Relaxed structures: amorphous Al54Ba25Si16Zr5 oxide

A learned potential made each cell by melting and quenching, and DFT then relaxed it at 0 K.

A cell of the glass, with its volume free (Al22Ba10O59Si6Zr2), relaxed in r2SCAN+rVV10:
99
Lattice="11.4138 0 0 0 11.4138 0 0 0 11.4138" pbc="T T T"
Al 3.303 7.571 0.239
O 1.805 1.66 0.28
Ba 6.2 10.093 0.325
O 2.459 9.092 0.421
O 2.183 6.207 0.516
Ba 4.204 2.299 0.848
O 5.157 4.937 0.838
Al 6.883 4.669 1.027
O 11.094 11.245 1.081
O 7.171 3.043 1.531
O 4.325 7.599 1.649
Ba 9.842 7.936 1.572
O 0.881 4.14 1.732
O 7.837 5.892 1.842
O 8.561 0.673 1.913
Si 1.659 5.528 1.873
Al 4.564 5.954 2.134
O 5.697 0.53 2.224
Si 10.138 0.52 2.269
Al 7.13 1.58 2.455
O 10.791 1.949 2.499
O 3.054 5.196 2.781
O 0.724 6.494 2.804
O 7.435 8.246 2.833
Al 0.406 3.164 3.104
Si 7.184 6.686 3.115
Ba 2.914 9.265 3.242
O 4.646 2.966 3.315
O 5.732 6.021 3.409
O 10.236 10.903 3.51
O 3.431 0.31 3.674
Al 4.97 1.279 3.888
O 1.935 2.828 3.97
Al 3.367 3.876 4.034
O 6.786 1.585 4.19
Ba 7.678 10.365 4.308
O 10.957 4.137 4.353
Al 0.126 5.862 4.385
O 7.952 6.135 4.457
O 10.339 7.136 4.629
O 1.205 10.605 5.014
Zr 2.163 1.02 5.086
Al 10.946 11.209 5.099
O 3.441 7.617 5.245
O 0.009 1.5 5.267
Ba 6.551 3.946 5.372
O 3.766 4.641 5.531
Si 9.055 6.684 5.506
O 4.307 1.636 5.602
O 5.619 9.599 5.561
O 1.236 6.069 5.656
Al 10.573 2.989 5.807
Al 2.929 6.092 6.041
Al 4.835 8.132 6.132
O 8.995 2.37 6.232
O 9.949 10.356 6.205
O 9.341 5.401 6.435
O 8.525 7.932 6.383
O 5.913 6.852 6.699
Ba 0.608 8.473 6.701
O 7.433 11.239 6.734
O 2.259 1.163 7.129
O 11.321 3.713 7.235
Al 5.879 10.241 7.242
Al 3.964 1.43 7.29
Al 8.202 1.31 7.353
Al 8.747 10.094 7.518
Al 7.237 7.576 7.558
O 3.19 6.469 7.748
O 4.487 8.987 7.689
Al 10.398 5.084 7.803
O 5.063 0.224 7.994
O 7.16 9.249 8.128
O 7.068 2.266 8.304
O 11.05 6.601 8.377
O 9.081 0.221 8.595
O 9.851 9.133 8.647
O 4.266 2.56 8.663
Al 3.438 7.97 8.655
O 7.542 6.365 8.766
Ba 1.333 2.643 8.985
O 1.919 8.748 8.962
Al 5.69 1.506 9.072
Ba 5.097 5.217 9.071
O 9.456 4.517 9.202
Al 10.402 7.687 9.547
Si 8.468 5.622 9.866
Zr 10.059 10.611 10.139
O 4.187 7.453 10.161
O 0.909 11 10.281
O 10.75 1.401 10.537
Al 1.415 9.341 10.492
O 9.319 6.784 10.626
O 5.973 1.063 10.696
Ba 8.416 2.304 10.678
O 7.44 4.77 10.778
O 11.19 8.705 10.764
O 8.692 10.061 11.314
Si 0.562 0.755 11.404

A cell of the glass, with its volume free (Al22Ba10O61Si7Zr2), relaxed in r2SCAN+rVV10:
102
Lattice="11.3242 0 0 0 11.3242 0 0 0 11.3242" pbc="T T T"
Zr 6.2 6.751 0.293
O 5.963 10.854 0.271
O 2.525 3.45 0.435
O 2.475 7.494 0.479
Ba 5.144 2.373 0.635
Si 3.462 8.745 0.587
O 8.426 10.326 0.556
O 4.982 8.253 0.827
Al 10.05 9.656 0.85
O 0.364 10.282 0.775
O 0.067 2.569 0.981
O 10.129 5.459 1.104
O 2.237 0.998 1.299
Si 1.658 2.495 1.435
O 5.298 5.505 1.574
Al 7.163 10.9 1.641
O 7.601 7.261 1.8
Al 1.702 10.733 1.774
Ba 1.376 5.712 1.92
O 3.091 9.674 1.877
Al 8.654 5.81 1.969
O 7.252 1.201 2.205
O 9.809 9.301 2.643
Ba 9.311 2.426 2.843
O 7.715 4.535 2.832
O 1.911 3.177 2.897
O 7.002 9.738 2.943
Al 5.926 4.712 3.009
O 4.964 3.242 3.15
Al 8.227 8.378 3.123
O 9.39 6.694 3.385
O 1.148 10.634 3.46
Ba 4.787 8.242 3.586
O 0.471 7.675 3.743
Al 11.244 9.36 3.719
Al 3.392 3.022 3.914
O 3.389 1.339 4.245
O 11.227 5.024 4.287
Si 10.733 6.548 4.32
Ba 5.921 0.775 4.393
O 5.618 5.644 4.475
Al 2.293 0.084 4.712
O 7.709 7.901 4.78
O 3.497 10.226 5.18
O 3.304 4.088 5.326
O 9.464 1.033 5.362
O 10.759 9.78 5.375
Ba 8.177 5.184 5.642
Al 4.34 5.468 5.642
O 1.08 0.857 5.718
O 3.443 6.991 5.673
O 7.269 2.556 5.753
O 10.269 6.966 5.829
Al 10.846 0.121 6.038
O 5.611 8.728 6.027
Si 7.184 8.453 6.188
Si 8.637 2.007 6.424
Ba 0.778 3.554 6.373
Al 10.928 8.427 6.529
Al 4.502 9.972 6.583
O 1.28 8.182 6.718
O 7.89 9.798 6.675
O 9.618 3.218 6.8
O 5.556 0.036 6.932
Si 2.78 7.745 6.959
O 5.118 5.363 7.288
O 7.395 7.293 7.412
O 3.504 9.033 7.66
O 10.805 0.175 7.76
O 8.149 1.06 7.768
Al 7.055 10.816 7.835
Ba 5.416 2.475 8.081
O 2.721 6.593 8.142
O 10.401 8.756 8.114
Al 6.456 6.091 8.292
O 7.521 4.758 8.623
Al 3.981 5.592 8.718
Al 9.474 0.299 8.834
O 3.32 4.087 9.169
O 5.99 10.263 9.179
O 8.394 10.297 9.198
Zr 9.054 8.017 9.327
O 9.856 6.246 9.376
Ba 1.551 0.197 9.457
O 0.825 2.683 9.57
O 5.326 6.263 9.66
Ba 1.077 7.846 9.733
O 4.065 1.024 9.809
Si 7.875 4.085 10.09
O 6.947 2.796 10.226
Al 1.913 3.915 10.174
Al 4.727 10.825 10.248
O 10.113 0.898 10.303
O 9.526 3.72 10.321
O 7.264 8.163 10.387
O 0.821 5.251 10.545
Al 7.221 9.95 10.524
Al 10.745 2.435 10.613
O 3.376 9.722 10.59
Al 10.387 5.3 10.714
O 10.108 8.407 10.964
O 7.66 5.238 11.239

A cell of the glass, with its volume free (Al22Ba10O59Si6Zr2), relaxed in r2SCAN+rVV10:
99
Lattice="11.3839 0 0 0 11.3839 0 0 0 11.3839" pbc="T T T"
Ba 8.747 9.69 0.137
O 3.94 1.394 0.232
O 5.463 7.847 0.277
O 11.185 11.004 0.383
Al 2.44 2.274 0.501
Al 9.598 3.207 0.463
Ba 4.364 10.324 1.045
O 6.326 3.076 1.11
O 2.951 6.092 1.148
O 9.883 7.451 1.063
O 9.941 1.75 1.311
O 8.868 4.56 1.32
Al 4.841 2.167 1.512
O 1.265 1.441 1.619
Si 11.141 0.711 1.655
O 3.47 3.264 1.876
Al 9.272 6.154 2.052
Zr 6.061 7.425 2.111
O 7.215 9.034 2.171
Al 3.599 4.97 2.32
Ba 0.999 7.437 2.254
O 5.272 5.429 2.6
O 5.098 0.885 2.657
Zr 7.046 4.27 2.724
O 7.671 6.301 2.805
O 2.577 9.623 2.995
O 10.873 11.337 3.066
O 10.484 5.913 3.302
O 2.417 5.243 3.589
O 4.777 8.19 3.571
O 8.6 3.737 3.814
O 0.107 3.214 3.968
Ba 1.985 0.69 4.07
O 5.808 3.104 4.12
Si 3.376 8.807 4.117
Al 5.79 1.243 4.23
Al 10.203 4.428 4.167
Ba 8.48 9.798 4.238
Al 1.611 3.9 4.432
O 7.328 0.516 4.535
O 2.359 7.656 4.725
O 2.984 3.013 5.071
Al 4.631 3.724 5.333
Al 2.704 6.026 5.313
O 4.553 0.849 5.424
Ba 9.3 1.794 5.385
O 4.349 5.461 5.491
O 3.642 9.639 5.493
O 1.272 5.026 5.724
O 9.956 4.423 5.917
Ba 5.438 7.587 6.527
Al 4.366 10.903 6.472
O 0.681 0.814 6.606
O 7.943 8.874 6.796
O 5.235 3.281 6.922
O 8.298 6.255 7.013
Ba 1.294 9.155 6.995
O 9.859 10.915 7.05
Si 9.615 5.354 7.16
O 2.438 6.467 7.296
O 5.731 10.218 7.297
Al 1.02 5.359 7.401
O 10.933 6.327 7.494
Ba 2.891 2.182 7.729
O 7.747 2.534 7.691
Si 11.016 0.482 7.785
O 3.164 11.043 7.773
Al 8.73 9.945 7.953
Si 6.18 2.684 8.082
Al 8.02 7.608 8.06
O 5.611 1.164 8.363
O 1.118 3.982 8.427
O 10.321 1.772 8.488
O 9.463 4.506 8.535
O 3.401 8.549 8.542
Si 6.108 11.022 8.669
Al 9.008 2.865 8.872
Al 2.947 6.956 8.907
O 6.536 7.327 8.913
O 0.24 10.854 8.915
O 9.187 8.55 9.033
O 7.685 10.887 9.017
Al 3.524 10.13 9.253
O 5.928 3.486 9.453
O 4.143 6.048 9.859
O 5.16 10.451 9.853
Al 0.847 3.296 9.996
O 1.633 6.51 9.996
Ba 10.417 6.325 10.208
O 1.394 1.632 10.324
Al 5.77 6.683 10.351
O 8.375 2.935 10.543
Al 0.972 11.286 10.466
O 2.412 10.316 10.573
O 2.286 3.838 10.939
Al 6.824 3.802 10.902
O 10.912 3.851 10.927
Al 2.779 5.512 10.934
O 6.741 5.511 11.196

A cell of the glass, with its volume free (Al22Ba10O61Si7Zr2), relaxed in r2SCAN+rVV10:
102
Lattice="11.5451 0 0 0 11.5451 0 0 0 11.5451" pbc="T T T"
Ba 0.943 8.673 0.149
Ba 6.832 2.459 0.176
O 10.358 9.982 0.202
O 5.699 10.461 0.176
Si 7.312 6.2 0.466
O 2.803 0.605 0.628
O 0.263 2.941 0.697
O 3.173 3.432 0.666
O 6.442 7.58 0.663
O 8.826 0.523 0.865
O 6.515 4.899 0.928
Al 10.365 6.085 1.13
O 8.701 6.603 1.222
Al 5.42 11.041 1.764
O 10.17 4.524 1.876
O 5.189 1.225 2.007
Al 2.526 11.331 2.127
Si 11.311 3.398 2.187
O 11.314 7.159 2.159
Ba 4.23 5.113 2.306
Ba 8.606 8.984 2.296
O 3.91 10.18 2.28
O 1.117 10.367 2.299
Al 9.365 0.883 2.506
O 10.543 2.134 2.863
O 6.674 10.59 2.868
O 0.751 4.022 3.31
O 2.126 7.645 3.254
O 9.98 11.021 3.306
O 8.026 1.532 3.456
Al 4.355 1.676 3.469
O 2.842 0.716 3.578
O 5.049 7.376 3.622
Si 0.522 7.455 3.574
Al 0.021 10.404 3.665
Zr 3.741 8.84 3.839
O 6.737 5.479 3.856
Al 6.913 0.32 4.049
O 3.942 3.25 4.01
Ba 8.559 4.033 4.17
O 11.266 8.748 4.184
Si 6.221 6.764 4.623
O 5.407 0.979 4.702
O 0.28 6.386 4.771
O 7.449 7.892 4.887
Al 0.715 4.654 4.973
O 0.621 11.229 5.071
Al 2.085 0.589 5.213
O 5.243 9.422 5.351
O 7.609 10.951 5.379
Al 3.046 3.256 5.542
O 2.777 9.277 5.468
O 1.598 2.222 5.554
Ba 10.492 1.439 5.662
O 2.292 4.806 5.736
Al 6.939 9.339 5.761
O 5.478 6.42 6.027
O 10.946 4.226 6.058
O 3.365 0.151 6.344
Al 4.987 1.184 6.469
Al 4.096 10.082 6.547
Ba 10.235 7.937 6.676
O 4.084 2.661 6.817
Ba 2.488 7.071 6.792
O 6.704 1.663 6.896
O 8.514 3.688 6.873
Al 7.386 11.522 7.095
O 7.649 9.584 7.408
O 5.528 11.178 7.374
Al 10.048 4.087 7.541
O 9.037 0.402 7.597
Al 5.963 5.855 7.606
Al 7.213 3.032 7.848
O 7.581 6.497 7.811
O 3.788 9.129 8.002
O 6.016 4.225 8.168
O 0.506 7.207 8.411
O 10.565 2.671 8.512
O 4.589 6.466 8.565
O 9.859 5.524 8.692
Al 9.321 1.429 8.947
Ba 3.599 3.965 9
Si 8.509 6.47 9.118
Al 4.583 8.087 9.133
Al 7.834 9.293 9.146
O 7.901 2.35 9.346
O 9.042 7.997 9.277
Al 11.484 5.996 9.504
O 0.787 4.449 9.553
O 6.213 8.732 9.634
Ba 4.109 11.202 9.658
O 8.355 10.679 10.111
O 2.074 1.934 10.157
O 10.333 0.853 10.315
Zr 0.274 2.682 10.289
O 7.777 5.916 10.435
O 4.578 1.931 10.586
O 3.935 8.432 10.752
O 11.13 6.409 11.149
Si 9.501 11.197 11.175
Al 5.576 8.785 11.335
Si 3.201 2.037 11.47

A cell of the glass, with its volume free (Al22Ba11O60Si6Zr2), relaxed in r2SCAN+rVV10:
101
Lattice="11.4211 0 0 0 11.4211 0 0 0 11.4211" pbc="T T T"
Si 9.188 2.497 0.113
O 11.038 6.242 0.125
O 0.662 9.022 0.347
Si 5.424 8.345 0.353
O 5.449 10.067 0.355
O 8.449 1.076 0.586
O 8.32 3.756 0.644
O 10.731 2.48 0.814
O 3.486 5.041 0.999
O 3.991 8.018 1.045
O 8.625 9.671 1.009
Al 0.32 7.528 1.14
Ba 5.817 3.187 1.18
O 6.625 7.694 1.175
Al 0.104 0.982 1.268
Al 3.437 6.596 1.906
O 10.703 11.034 1.95
Ba 8.469 6.057 1.955
O 1.689 6.883 2.073
Ba 2.366 10.119 2.105
Al 9.852 9.524 2.237
O 10.493 7.907 2.308
Ba 1.268 3.856 2.403
Ba 6.794 10.44 2.666
O 0.825 1.326 2.85
O 4.003 3.108 3.306
O 4.34 6.064 3.299
O 7.032 4.066 3.384
O 6.275 1.44 3.511
O 3.905 0.114 3.734
O 9.278 10.162 3.852
Zr 10.772 0.366 3.978
Al 7.551 2.482 4.037
Al 4.583 1.658 4.069
O 9.249 2.038 4.22
Al 4.046 4.614 4.217
O 3.323 8.872 4.169
O 0.437 10.142 4.452
O 0.066 3.677 4.581
Ba 1.212 7.338 4.691
O 2.421 4.887 4.782
O 8.976 4.793 4.93
Al 4.171 10.223 4.854
Al 7.041 4.736 5.038
O 5.941 9.879 4.98
O 9.988 7.581 5.065
Al 9.938 3.368 5.246
O 7.266 6.478 5.374
O 5.259 4.699 5.589
Ba 4.96 7.398 5.555
Al 8.97 6.377 5.713
O 4.457 1.944 5.848
O 7.197 2.971 5.759
Al 1.277 4.061 5.824
Zr 10.213 9.438 5.763
O 10.433 0.165 6.027
O 1.56 2.419 6.428
Al 6.792 10.155 6.5
O 3.741 10.409 6.53
Al 6.041 1.992 6.672
O 0.425 5.284 6.794
O 8.465 9.62 6.819
Ba 1.458 11.283 6.898
O 6.684 0.429 6.963
Al 3.179 2.507 7.028
O 0.404 8.743 6.96
O 10.054 3.417 7.06
O 3.236 4.206 7.383
Al 4.905 4.603 7.393
O 9.338 6.053 7.423
Si 10.496 4.913 7.619
O 5.923 9.029 7.557
O 5.42 6.133 8.005
Al 4.341 9.681 7.976
Ba 8.973 0.87 8.073
O 5.547 2.982 8.108
O 3.279 8.218 8.23
Al 1.4 8.403 8.429
O 3.203 1.552 8.487
Ba 7.841 7.987 8.917
Al 4.42 7.084 9.079
O 10.84 4.839 9.227
O 1.285 9.981 9.163
O 0.897 7.022 9.346
O 4.63 10.637 9.349
Al 4.527 2.139 9.451
Ba 0.672 2.36 9.591
O 9.505 2.393 9.957
O 3.515 5.999 9.984
O 7.328 10.716 10.065
Si 0.36 5.784 10.182
O 5.485 7.941 10.188
O 10.14 10.742 10.195
Si 5.749 11.007 10.417
O 3.854 3.365 10.519
O 5.492 1.204 10.625
Al 0.396 10.312 10.621
O 1.486 4.632 10.696
Si 3.136 4.772 10.865
Al 8.724 10.92 11.218
O 1.068 0.394 11.372

A cell of the glass, with its volume free (Al22Ba10O61Si7Zr2), relaxed in r2SCAN+rVV10:
102
Lattice="11.1992 0 0 0 11.1992 0 0 0 11.1992" pbc="T T T"
O 1.89 1.293 0.16
O 5.83 4.508 0.278
Ba 1.464 3.992 0.432
Si 5.766 2.894 0.534
O 0.781 6.839 0.505
O 4.492 8.532 0.775
O 7.186 7.685 0.858
Al 5.021 10.204 0.871
Al 3.361 1.081 1.074
O 4.285 2.557 1.066
Ba 1.895 9.319 1.24
O 9.772 8.003 1.426
O 10.233 2.032 1.49
O 6.893 2.276 1.542
Al 7.524 0.66 1.59
Si 11.027 7.031 1.824
O 6.537 10.418 1.786
O 3.854 10.891 2.05
Zr 8.21 8.99 2.196
O 10.542 5.587 2.355
O 8.807 11.169 2.548
Ba 5.449 6.164 2.589
Al 10.385 0.781 2.727
O 2.254 4.068 2.82
O 0.406 10.723 2.869
Ba 8.736 3.877 2.993
O 0.567 7.924 2.99
O 2.313 1.419 3.172
O 6.277 4.068 3.749
O 7.218 8.113 3.684
Si 2.555 2.878 3.832
O 9.484 9.203 4.038
Al 0.055 9.39 4.1
O 10.229 1.864 4.159
Al 1.994 0.055 4.331
O 6.218 1.41 4.321
O 2.438 9.491 4.294
Ba 5.103 10.287 4.272
Ba 1.282 5.873 4.427
O 3.856 6.393 4.436
Si 5.631 2.884 4.645
O 3.962 3.036 4.62
O 1.358 2.98 5.078
Al 8.214 8.637 5.069
O 0.51 10.948 5.297
Si 10.982 2.582 5.392
O 0.386 8.389 5.603
O 3.151 0.479 5.651
O 10.128 3.927 5.728
Al 2.066 8.862 5.903
Si 4.152 6.784 5.957
O 7.214 9.705 6.024
O 5.203 7.999 6.09
Ba 8.074 0.941 6.226
O 6.006 3.125 6.243
O 7.138 5.779 6.242
O 9.06 7.571 6.251
O 2.739 7.38 6.552
O 10.871 1.693 6.778
O 0.291 6.006 6.775
O 4.471 5.488 6.915
Al 10.779 7.578 6.913
Al 6.031 4.674 6.994
Al 0.572 11.165 7.065
Si 8.003 6.697 7.214
Al 6.109 8.977 7.228
Al 3.286 0.011 7.34
Al 10.377 4.815 7.283
O 2.024 9.9 7.298
Ba 2.777 3.371 7.568
O 4.814 10.097 7.813
O 10.368 10.536 7.862
O 9.027 5.722 8.027
O 4.211 1.358 8.095
O 7.188 7.797 8.083
O 8.599 2.617 8.188
O 1.653 0.89 8.291
Al 10.321 2.341 8.397
O 0.016 3.831 8.448
O 7.313 0.043 8.582
O 11.017 7.905 8.602
O 6.342 4.472 8.759
Zr 5.444 0.407 9.241
Ba 2.438 7.272 9.212
Al 10.64 9.496 9.231
Al 7.52 3.254 9.417
O 3.374 4.757 9.758
O 10.701 1.517 9.911
Al 5.076 5.134 9.947
O 5.215 6.858 9.92
Al 1.086 0.613 9.973
Al 7.931 10.429 10.003
O 9.161 9.265 10.13
O 6.169 2.259 10.214
O 0.789 10.101 10.198
O 6.289 9.745 10.433
Ba 9.112 6.632 10.487
O 8.698 3.479 10.719
O 4.342 0.188 10.92
Al 5.864 8.059 10.951
Al 9.472 1.944 11.134
O 8.292 0.57 11.156
